Relaxed crystal structures

Rb5AgO2(CO3) (Pmm2), relaxed in r2SCAN:
{"group": "Pmm2", "cell": {"a": 5.435, "b": 9.612, "c": 5.634}, "sites": [["Rb", "1a", 0, 0, 0], ["Rb", "2g", 0, 0.2593, 0.4713], ["Rb", "2h", 0.5, 0.2613, 0.9633], ["Ag", "1b", 0, 0.5, 0.9704], ["C", "1c", 0.5, 0, 0.5165], ["O", "1c", 0.5, 0, 0.7464], ["O", "2g", 0, 0.2905, 0.9709], ["O", "2h", 0.5, 0.1171, 0.4025]]}

RbAgO (I4/mmm), relaxed in r2SCAN:
{"group": "I4/mmm", "cell": {"a": 10.044, "c": 5.798}, "sites": [["Rb", "8j", 0.1856, 0.5, 0], ["Ag", "8h", 0.145, 0.145, 0], ["O", "8i", 0.2889, 0, 0]]}

CsAgO (I4/mmm), relaxed in r2SCAN:
{"group": "I4/mmm", "cell": {"a": 10.255, "c": 6.197}, "sites": [["Cs", "8j", 0.1937, 0.5, 0], ["Ag", "8h", 0.1416, 0.1416, 0], ["O", "8i", 0.283, 0, 0]]}

Rb3AgO2 (Ibam), relaxed in r2SCAN:
{"group": "Ibam", "cell": {"a": 6.371, "b": 12.43, "c": 7.246}, "sites": [["Ag", "4c", 0, 0, 0], ["Rb", "4b", 0.5, 0, 0.25], ["Rb", "8g", 0, 0.2318, 0.25], ["O", "8j", 0.2324, 0.1181, 0]]}

K3AgO2 (Ibam), relaxed in r2SCAN:
{"group": "Ibam", "cell": {"a": 6.032, "b": 11.893, "c": 6.807}, "sites": [["Ag", "4c", 0, 0, 0], ["K", "4b", 0.5, 0, 0.25], ["K", "8g", 0, 0.238, 0.25], ["O", "8j", 0.2449, 0.1241, 0]]}

Rb2KAgO2 (Ibam), relaxed in r2SCAN:
{"group": "Ibam", "cell": {"a": 6.292, "b": 12.21, "c": 7.053}, "sites": [["Ag", "4c", 0, 0, 0], ["K", "4b", 0.5, 0, 0.25], ["Rb", "8g", 0, 0.2355, 0.25], ["O", "8j", 0.2446, 0.1156, 0]]}

Rb3AgO2 (C2/c), relaxed in r2SCAN:
{"group": "C2/c", "cell": {"a": 13.509, "b": 6.077, "c": 8.118, "beta": 110.54}, "sites": [["Rb", "8f", 0.2183, 0.0034, 0.3765], ["Rb", "4e", 0, 0.4999, 0.25], ["Ag", "4a", 0, 0, 0], ["O", "8f", 0.1157, 0.231, 0.5689]]}

Cs3AgO2 (C2/c), relaxed in r2SCAN:
{"group": "C2/c", "cell": {"a": 13.767, "b": 6.351, "c": 8.636, "beta": 109.39}, "sites": [["Cs", "8f", 0.2205, 0.0004, 0.3691], ["Cs", "4e", 0, 0.5015, 0.25], ["Ag", "4a", 0, 0, 0], ["O", "8f", 0.1128, 0.2203, 0.5574]]}
